Relaxed surfaces of AsY3Te2 (I4/mmm)

Miller indices refer to the conventional cell with roughly a = 4.3 Å, c = 18.1 Å. A slab's termination, or an adsorbate's site, needn't be the most stable one. Unless it was free, the lattice is the bulk crystal's, which may come from another functional.

A (110) slab (5 As, 10 Te and 15 Y atoms), relaxed in r2SCAN+rVV10:
30
Lattice="5.9948 0 0 -2.9974 9.1888 0 0 0 27.2895" pbc="T T F"
Te 2.997 3.101 7.339
Te 0 6.088 7.339
As 0 0 7.667
Y 0 2.768 7.781
Y 2.997 6.421 7.781
Y 2.997 0 7.968
Y 2.997 2.773 10.519
Y 0 6.416 10.519
Y 0 0 10.66
Te 0 3.183 10.679
Te 2.997 6.006 10.679
As 2.997 0 10.755
As 0 0 13.645
Y 2.997 0 13.645
Y 0 2.761 13.645
Te 2.997 3.163 13.645
Te 0 6.026 13.645
Y 2.997 6.428 13.645
As 2.997 0 16.535
Y 0 0 16.63
Te 0 3.183 16.61
Te 2.997 6.006 16.61
Y 2.997 2.773 16.77
Y 0 6.416 16.77
Y 2.997 0 19.321
Y 0 2.768 19.509
Y 2.997 6.421 19.509
As 0 0 19.623
Te 2.997 3.101 19.95
Te 0 6.088 19.95

A (001) slab (2 As, 4 Te and 6 Y atoms), relaxed in r2SCAN+rVV10:
12
Lattice="4.2389 0 0 0 4.2389 0 0 0 30.8302" pbc="T T F"
Te 0 0 7.545
Y 2.119 2.119 8.144
Y 0 0 10.789
As 2.119 2.119 10.851
Y 2.119 2.119 13.589
Te 0 0 13.977
Te 2.119 2.119 16.853
Y 0 0 17.242
As 0 0 19.979
Y 2.119 2.119 20.041
Y 0 0 22.686
Te 2.119 2.119 23.285

A (114) slab (5 As, 10 Te and 15 Y atoms), relaxed in r2SCAN+rVV10:
30
Lattice="5.9948 0 0 2.9974 10.9714 0 0 0 28.8065" pbc="T T F"
Te 5.995 5.436 7.498
Y 2.997 5.595 8.1
As 2.997 7.838 9.529
Y 5.995 7.614 9.751
Te 2.997 3.418 10.045
Y 5.995 3.993 10.296
Te 5.995 10.432 10.952
Y 2.997 10.001 11.176
Y 2.997 6.058 11.94
As 5.995 6.072 12.056
Te 5.995 1.854 12.551
Y 2.997 2.166 12.785
Y 5.995 8.449 13.456
Te 2.997 8.632 13.755
As 2.997 4.42 14.403
Y 5.995 4.42 14.403
Te 2.997 0.208 15.052
Y 5.995 0.391 15.35
Y 2.997 6.674 16.022
Te 5.995 6.987 16.256
As 5.995 2.769 16.75
Y 2.997 2.783 16.866
Y 5.995 9.811 17.63
Te 2.997 9.38 17.855
Y 5.995 4.848 18.511
Te 2.997 5.422 18.762
Y 5.995 1.227 19.055
As 2.997 1.003 19.277
Y 2.997 3.246 20.707
Te 5.995 3.404 21.309

A (118) slab (6 As, 12 Te and 18 Y atoms), relaxed in r2SCAN+rVV10 with the first 20 atoms held:
36
Lattice="5.9948 0 0 2.9974 15.1057 0 0 0 29.4498" pbc="T T F"
Y 2.997 3.211 11.99
As 5.995 3.211 11.99
Y 2.997 7.261 12.348
Te 5.995 7.518 12.683
Te 5.995 11.629 13.12
Y 2.997 11.887 13.455
As 2.997 0.831 13.813
Y 5.995 0.831 13.813
Y 5.995 4.882 14.171
Te 2.997 5.139 14.507
Te 2.997 9.25 14.943
Y 5.995 9.508 15.279
As 2.997 13.558 15.637
Y 5.995 13.558 15.637
Y 2.997 2.503 15.994
Te 5.995 2.76 16.33
Te 5.995 6.871 16.767
Y 2.997 7.128 17.102
Y 2.997 11.179 17.46
As 5.995 11.179 17.46
Te 5.995 3.897 7.584
Y 2.997 3.856 8.206
Te 2.997 1.175 9.407
Y 5.995 1.646 9.783
As 2.997 5.66 10.176
Y 5.995 5.392 10.346
Te 2.997 13.967 11.197
Y 5.995 14.298 11.683
Y 5.995 0.091 17.766
Te 2.997 0.423 18.252
Y 5.995 8.998 19.104
As 2.997 8.729 19.274
Y 5.995 12.744 19.667
Te 2.997 13.214 20.042
Y 2.997 10.534 21.244
Te 5.995 10.493 21.866

A (112) slab (5 As, 10 Te and 15 Y atoms), relaxed in r2SCAN+rVV10:
30
Lattice="5.9948 0 0 0 9.6653 0 0 0 28.665" pbc="T T F"
Te 0 6.039 7.391
Y 2.997 6.326 7.903
As 2.997 8.856 8.717
Y 0 8.712 8.983
Te 0 2.125 9.361
Y 2.997 1.72 9.695
Te 2.997 4.824 10.432
Y 0 5.21 10.453
Y 2.997 7.812 11.513
As 0 7.778 11.6
Y 0 0.828 12.279
Te 2.997 1.132 12.564
Te 0 3.879 13.304
Y 2.997 4.284 13.4
Y 0 6.877 14.333
As 2.997 6.877 14.333
Y 2.997 9.469 15.265
Te 0 0.209 15.361
Te 2.997 2.956 16.101
Y 0 3.26 16.386
As 0 5.975 17.065
Y 2.997 5.941 17.152
Y 0 8.544 18.212
Te 2.997 8.93 18.233
Y 2.997 2.368 18.97
Te 0 1.963 19.304
Y 0 5.041 19.682
As 2.997 4.898 19.948
Y 2.997 7.427 20.762
Te 0 7.714 21.274

A (116) slab (5 As, 10 Te and 15 Y atoms), relaxed in r2SCAN+rVV10 with the first 16 atoms held:
30
Lattice="5.9948 0 0 0 12.8566 0 0 0 28.3044" pbc="T T F"
Te 0 0.108 11.935
As 0 4.471 12.01
Y 2.997 4.471 12.01
Te 0 8.834 12.085
Y 2.997 0.411 12.23
Y 0 6.435 13.932
Te 2.997 10.869 14.077
Y 0 2.375 14.152
As 2.997 2.375 14.152
Te 2.997 6.737 14.228
Y 0 11.171 14.372
Y 2.997 4.339 16.074
Te 0 8.772 16.219
As 0 0.278 16.294
Y 2.997 0.278 16.294
Te 0 4.641 16.37
Te 0 4.54 7.581
Y 2.997 4.607 8.209
Te 2.997 2.076 9.714
As 2.997 6.66 9.924
Y 0 2.592 10.067
Y 0 6.415 10.091
Y 2.997 8.502 11.937
Y 2.997 9.103 16.368
Y 0 2.157 18.237
Y 0 11.191 18.214
As 2.997 10.946 18.38
Te 2.997 2.673 18.591
Y 2.997 0.142 20.095
Te 0 0.209 20.724

A (113) slab (8 As, 16 Te and 24 Y atoms), relaxed in r2SCAN+rVV10 with the first 24 atoms held:
48
Lattice="5.9948 0 0 2.9974 20.4596 0 0 0 27.5104" pbc="T T F"
Y 2.997 20.293 11.597
Y 2.997 6.936 11.736
As 5.995 6.936 11.736
Te 2.997 13.659 11.689
Te 2.997 0.213 11.783
Y 5.995 14.039 11.874
Y 5.995 9.405 12.944
Te 5.995 2.771 13.035
Te 2.997 9.784 13.129
Y 2.997 16.507 13.082
As 5.995 16.507 13.082
Y 2.997 3.151 13.221
Y 5.995 18.976 14.29
As 2.997 5.619 14.428
Y 5.995 5.619 14.428
Te 5.995 12.342 14.381
Te 2.997 19.356 14.476
Y 2.997 12.722 14.567
Y 2.997 8.087 15.636
Te 2.997 1.454 15.727
Te 5.995 8.467 15.822
As 2.997 15.19 15.774
Y 5.995 15.19 15.774
Y 5.995 1.833 15.913
Te 5.995 5.624 7.5
Y 2.997 5.877 8.066
Te 5.995 15.194 8.851
As 2.997 8.35 9.08
Y 5.995 8.182 9.306
Y 2.997 15.43 9.351
Te 5.995 11.153 10.215
Te 2.997 4.007 10.303
Y 2.997 10.739 10.401
As 2.997 17.885 10.384
Y 5.995 4.54 10.486
Y 5.995 17.735 10.647
Y 2.997 4.391 16.863
Y 2.997 17.587 17.024
As 5.995 4.241 17.126
Y 5.995 11.388 17.11
Te 5.995 18.12 17.208
Te 2.997 10.974 17.296
Y 5.995 6.696 18.16
Y 2.997 13.944 18.204
As 5.995 13.776 18.43
Te 2.997 6.933 18.659
Y 5.995 16.25 19.445
Te 2.997 16.503 20.01
